Relaxed surfaces of LiMgB15C3N12 (P-3)

Miller indices refer to the conventional cell with roughly a = 5.0 Å, c = 27.8 Å. A slab's termination, or an adsorbate's site, needn't be the most stable one. Unless it was free, the lattice is the bulk crystal's, which may come from another functional.

A (0001) slab (30 B, 6 C, 2 Li, 2 Mg and 24 N atoms), relaxed in r2SCAN:
64
Lattice="4.9618 0 0 -2.4809 4.297 0 0 0 39.2169" pbc="T T F"
N 1.24 0.716 7.161
N 3.721 0.716 7.161
B 0 1.432 7.163
B 2.481 1.432 7.163
N 0 2.865 7.161
N 2.481 2.865 7.161
B -1.24 3.581 7.163
B 1.24 3.581 7.163
B 1.24 0.716 10.605
B 3.721 0.716 10.605
N 0 1.432 10.605
N 2.481 1.432 10.606
B 0 2.865 10.606
B 2.481 2.865 10.605
N -1.24 3.581 10.605
N 1.241 3.581 10.605
B 0 1.438 14.041
N 0 2.865 13.997
B -1.236 3.579 14.041
B 1.236 3.578 14.041
N 1.238 0.716 14.07
N 3.723 0.715 14.07
B 2.481 1.432 14.091
N 2.482 2.867 14.07
Li 0 0 16.417
C -0.829 1.438 17.846
B 0.83 1.441 17.809
B -1.649 2.858 17.809
C 1.65 2.86 17.846
C -0.821 4.296 17.846
B 0.818 4.296 17.809
Mg 2.481 1.432 19.608
Mg 0 2.865 19.609
B 1.663 0.001 21.408
C 3.301 0.001 21.371
C 0.831 1.437 21.371
B 4.129 1.439 21.408
B 1.65 2.856 21.408
C 3.31 2.859 21.371
Li 0 0 22.8
N -0.001 1.43 25.147
B 0 2.865 25.126
N -1.242 3.583 25.147
N 1.243 3.581 25.147
B 1.245 0.719 25.176
B 3.716 0.718 25.176
N 2.481 1.432 25.22
B 2.481 2.859 25.176
N 1.24 0.716 28.611
N 3.721 0.716 28.611
B 0 1.432 28.612
B 2.481 1.432 28.61
N 0 2.865 28.611
N 2.481 2.865 28.611
B -1.24 3.581 28.612
B 1.24 3.581 28.612
B 1.24 0.716 32.054
B 3.721 0.716 32.054
N 0 1.432 32.056
N 2.481 1.432 32.056
B 0 2.865 32.054
B 2.481 2.865 32.054
N -1.24 3.581 32.056
N 1.24 3.581 32.056
